Relaxed point defects in TiMg4N4 (Cmcm)

Each is one defect in a periodic cell, named by the atoms that it adds and removes. Nearby atoms may have rearranged, and its site needn't be the most stable one. Unless it was free, the lattice is the bulk crystal's, which may come from another functional.

One N vacancy (Mg32N31Ti8, net moment 1 μB), relaxed in r2SCAN:
71
Lattice="0 7.8864 -6.5734 0 7.8864 6.5734 8.4398 0 6.5734" pbc="T T T"
N 0.007 6.265 -3.292
Mg 1.34 7.89 -3.308
N 2.512 8.216 -1.663
Mg 1.269 10.086 -1.674
N 1.693 12.133 -1.696
N 1.693 4.247 -1.59
Mg 2.914 6.13 -1.624
N 5.911 8.195 -1.644
Ti 4.22 9.157 -1.648
N 4.209 5.56 0
N 0.007 6.299 -0.003
Mg 1.343 7.93 -0.014
Mg 7.086 7.875 -0.008
N 4.219 10.206 -0.002
Mg 2.863 11.818 -0.03
N 0.007 14.151 0.005
Mg 2.865 3.922 0.073
Mg 3.065 1.569 1.643
Ti 0.006 2.641 1.643
Mg 7.166 5.7 1.643
Mg 1.291 5.813 1.643
Ti 4.208 6.62 1.643
N 2.514 7.612 1.643
N 5.918 7.559 1.643
Mg 5.52 9.637 1.643
Mg 2.953 9.654 1.643
Ti 0.006 10.57 1.643
N 1.712 11.506 1.643
Mg 1.295 13.562 1.643
N 2.523 15.363 1.643
Mg 2.865 3.922 3.214
N 4.253 2.327 3.265
Mg 5.567 3.962 3.286
N 4.209 5.56 3.287
N 0.007 6.299 3.29
Mg 1.343 7.93 3.301
Mg 7.086 7.875 3.295
N 8.412 9.51 3.291
N 4.219 10.206 3.289
Mg 2.863 11.818 3.317
Mg 5.553 11.828 3.282
N 4.202 13.427 3.314
Mg 7.133 2.202 4.925
N 6.733 4.275 4.937
Ti 8.432 5.222 4.941
Mg 2.914 6.13 4.91
Mg 5.485 6.137 4.942
N 5.911 8.195 4.93
Ti 4.22 9.157 4.934
Mg 7.133 10.088 4.935
N 6.733 12.162 4.923
Ti 8.432 13.108 4.919
Mg 5.485 14.023 4.918
N 2.512 8.216 4.95
Mg 1.269 10.086 4.96
N 4.202 5.541 6.546
N 8.412 1.624 6.569
Mg 5.553 3.942 6.578
Mg 1.34 7.89 6.595
Mg 7.085 7.881 6.576
N 8.42 9.521 6.561
N 4.253 10.213 6.595
Mg 5.567 11.848 6.574
N 6.71 3.611 8.217
Mg 7.194 5.641 8.217
Ti 4.232 6.561 8.217
N 5.906 7.566 8.217
Mg 5.583 9.666 8.217
N 6.753 11.534 8.217
Mg 7.085 7.881 9.858
N 8.42 9.521 9.872
